Relaxed structures: P4/mmm FePt(001) on I-42d CuInTe2(001)

5 cells of FePt(001) on 1 of CuInTe2(001), with [2-10] along [100]; the film is strained by +1.8% and +1.8% in the plane and −2.0% along its normal. The learned potential PET-MAD placed the film on the substrate, for up to three pairs of terminations. DFT then relaxed up to 6 Å on each side of the interface, with the rest of the substrate held and the rest of the film rigid, and the same atoms of each slab alone.

The interface (8 Cu, 20 Fe, 8 In, 20 Pt and 16 Te atoms), relaxed in r2SCAN+rVV10:
72
Lattice="6.2088 0 0 0 6.2088 0 0 0 51.84" pbc="T T F"
Te 1.667 4.446 6.588
Cu 0.487 3.672 8.617
In 2.628 5.711 8.707
Te 1.563 1.746 10.024
Te 4.738 4.439 10.075
In 0.004 0.044 11.644
Cu 3.118 3.091 11.595
Te 4.444 1.552 13.171
Te 1.765 4.657 13.171
Cu 3.104 0 14.722
In 0 3.104 14.722
Te 1.552 1.34 16.273
Te 4.657 4.869 16.273
Cu 0 0 17.823
In 3.104 3.104 17.823
Te 4.869 1.552 19.374
Te 1.34 4.657 19.374
In 3.104 0 20.925
Cu 0 3.104 20.925
Te 1.552 1.765 22.476
Te 4.657 4.444 22.476
In 0 0 24.027
Cu 3.104 3.104 24.027
Te 4.444 1.552 25.577
Te 1.765 4.657 25.577
Cu 3.16 0.016 27.131
In 0.022 3.016 27.138
Te 1.598 1.285 28.719
Te 4.674 4.812 28.661
In 2.295 3.767 30.094
Cu 0.192 5.531 30.533
Te 4.9 1.751 30.726
Fe 0.771 1.103 32.391
Fe 5.669 3.746 32.374
Fe 1.851 4.922 32.424
Fe 4.333 5.975 32.393
Fe 3.092 2.442 32.498
Pt 2.522 0.529 34.205
Pt 5.001 1.774 34.239
Pt 1.25 3.007 34.2
Pt 3.75 4.26 34.218
Pt 0.021 5.502 34.231
Fe 0.668 1.152 36.043
Fe 3.123 2.391 36.039
Fe 5.609 3.633 36.044
Fe 1.89 4.866 36.037
Fe 4.365 6.119 36.048
Pt 2.511 0.525 37.856
Pt 4.994 1.767 37.856
Pt 1.269 3.009 37.856
Pt 3.753 4.25 37.856
Pt 0.027 5.492 37.856
Fe 0.648 1.146 39.674
Fe 3.132 2.388 39.674
Fe 5.615 3.63 39.674
Fe 1.89 4.871 39.674
Fe 4.373 6.113 39.674
Pt 2.511 0.525 41.491
Pt 4.994 1.767 41.491
Pt 1.269 3.009 41.491
Pt 3.753 4.25 41.491
Pt 0.027 5.492 41.491
Fe 0.648 1.146 43.309
Fe 3.132 2.388 43.309
Fe 5.615 3.63 43.309
Fe 1.89 4.871 43.309
Fe 4.373 6.113 43.309
Pt 2.511 0.525 45.126
Pt 4.994 1.767 45.126
Pt 1.269 3.009 45.126
Pt 3.753 4.25 45.126
Pt 0.027 5.492 45.126

The strained slab of P4/mmm FePt(001) alone (20 Fe and 20 Pt atoms), relaxed in r2SCAN+rVV10:
40
Lattice="6.2088 0 0 0 6.2088 0 0 0 25.92" pbc="T T F"
Fe 0.651 1.068 6.629
Fe 3.135 2.31 6.629
Fe 5.618 3.551 6.629
Fe 1.893 4.793 6.629
Fe 4.377 6.035 6.629
Pt 2.514 0.447 8.406
Pt 4.997 1.689 8.406
Pt 1.272 2.931 8.406
Pt 3.755 4.173 8.406
Pt 0.03 5.414 8.406
Fe 0.651 1.068 10.242
Fe 3.135 2.31 10.242
Fe 5.618 3.552 10.242
Fe 1.893 4.794 10.242
Fe 4.377 6.035 10.242
Pt 2.514 0.447 12.051
Pt 4.997 1.689 12.051
Pt 1.272 2.931 12.051
Pt 3.756 4.173 12.051
Pt 0.03 5.414 12.051
Fe 0.651 1.068 13.869
Fe 3.135 2.31 13.869
Fe 5.618 3.552 13.869
Fe 1.893 4.793 13.869
Fe 4.376 6.035 13.869
Pt 2.514 0.447 15.686
Pt 4.997 1.689 15.686
Pt 1.272 2.931 15.686
Pt 3.756 4.173 15.686
Pt 0.03 5.414 15.686
Fe 0.651 1.068 17.504
Fe 3.135 2.31 17.504
Fe 5.618 3.552 17.504
Fe 1.893 4.793 17.504
Fe 4.376 6.035 17.504
Pt 2.514 0.447 19.322
Pt 4.997 1.689 19.322
Pt 1.272 2.931 19.322
Pt 3.756 4.173 19.322
Pt 0.03 5.414 19.322

The interface (8 Cu, 20 Fe, 8 In, 20 Pt and 16 Te atoms), relaxed in r2SCAN+rVV10:
72
Lattice="6.2088 0 0 0 6.2088 0 0 0 51.84" pbc="T T F"
Te 1.667 4.446 6.592
Cu 0.487 3.672 8.621
In 2.628 5.711 8.711
Te 1.563 1.746 10.028
Te 4.738 4.439 10.079
In 0.004 0.044 11.648
Cu 3.118 3.091 11.599
Te 4.444 1.552 13.175
Te 1.765 4.657 13.175
Cu 3.104 0 14.726
In 0 3.104 14.726
Te 1.552 1.34 16.277
Te 4.657 4.869 16.277
Cu 0 0 17.827
In 3.104 3.104 17.827
Te 4.869 1.552 19.378
Te 1.34 4.657 19.378
In 3.104 0 20.929
Cu 0 3.104 20.929
Te 1.552 1.765 22.48
Te 4.657 4.444 22.48
In 0 0 24.031
Cu 3.104 3.104 24.031
Te 4.444 1.552 25.581
Te 1.765 4.657 25.581
Cu 3.16 0.005 27.148
In 0.009 3.046 27.134
Te 1.557 1.297 28.691
Te 4.636 4.78 28.719
In 2.286 3.668 30.202
Cu 0.109 5.39 30.636
Te 4.902 1.676 30.766
Pt 0.636 1.077 32.501
Pt 5.573 3.589 32.501
Pt 4.322 6.006 32.518
Pt 3.053 2.326 32.554
Pt 1.832 4.832 32.553
Fe 2.477 0.444 34.291
Fe 4.977 1.693 34.294
Fe 1.185 2.96 34.29
Fe 3.71 4.172 34.289
Fe 6.186 5.455 34.295
Pt 0.605 1.085 36.109
Pt 3.086 2.323 36.087
Pt 5.565 3.567 36.108
Pt 1.841 4.806 36.108
Pt 4.327 6.051 36.107
Fe 2.463 0.463 37.922
Fe 4.947 1.704 37.922
Fe 1.222 2.946 37.922
Fe 3.705 4.188 37.922
Fe 6.189 5.429 37.922
Pt 0.601 1.083 39.739
Pt 3.084 2.325 39.739
Pt 5.568 3.567 39.739
Pt 1.842 4.809 39.739
Pt 4.326 6.05 39.739
Fe 2.463 0.463 41.557
Fe 4.947 1.704 41.557
Fe 1.222 2.946 41.557
Fe 3.705 4.188 41.557
Fe 6.189 5.429 41.557
Pt 0.601 1.083 43.374
Pt 3.084 2.325 43.374
Pt 5.568 3.567 43.374
Pt 1.842 4.809 43.374
Pt 4.326 6.05 43.374
Fe 2.463 0.463 45.192
Fe 4.947 1.704 45.192
Fe 1.222 2.946 45.192
Fe 3.705 4.188 45.192
Fe 6.189 5.429 45.192

The strained slab of P4/mmm FePt(001) alone (20 Fe and 20 Pt atoms), relaxed in r2SCAN+rVV10:
40
Lattice="6.2088 0 0 0 6.2088 0 0 0 25.92" pbc="T T F"
Pt 0.59 1.09 6.679
Pt 3.074 2.332 6.679
Pt 5.557 3.574 6.679
Pt 1.832 4.815 6.679
Pt 4.316 6.057 6.679
Fe 2.453 0.469 8.387
Fe 4.937 1.711 8.387
Fe 1.211 2.953 8.387
Fe 3.695 4.194 8.387
Fe 6.178 5.436 8.387
Pt 0.591 1.09 10.249
Pt 3.074 2.332 10.249
Pt 5.558 3.574 10.249
Pt 1.832 4.815 10.249
Pt 4.316 6.057 10.249
Fe 2.453 0.469 12.051
Fe 4.937 1.711 12.051
Fe 1.212 2.953 12.051
Fe 3.695 4.194 12.051
Fe 6.179 5.436 12.051
Pt 0.591 1.09 13.869
Pt 3.074 2.332 13.869
Pt 5.558 3.574 13.869
Pt 1.833 4.815 13.869
Pt 4.316 6.057 13.869
Fe 2.453 0.469 15.686
Fe 4.937 1.711 15.686
Fe 1.212 2.953 15.686
Fe 3.695 4.194 15.686
Fe 6.179 5.436 15.686
Pt 0.591 1.09 17.504
Pt 3.074 2.332 17.504
Pt 5.558 3.574 17.504
Pt 1.833 4.815 17.504
Pt 4.316 6.057 17.504
Fe 2.453 0.469 19.322
Fe 4.937 1.711 19.322
Fe 1.212 2.953 19.322
Fe 3.695 4.194 19.322
Fe 6.179 5.436 19.322
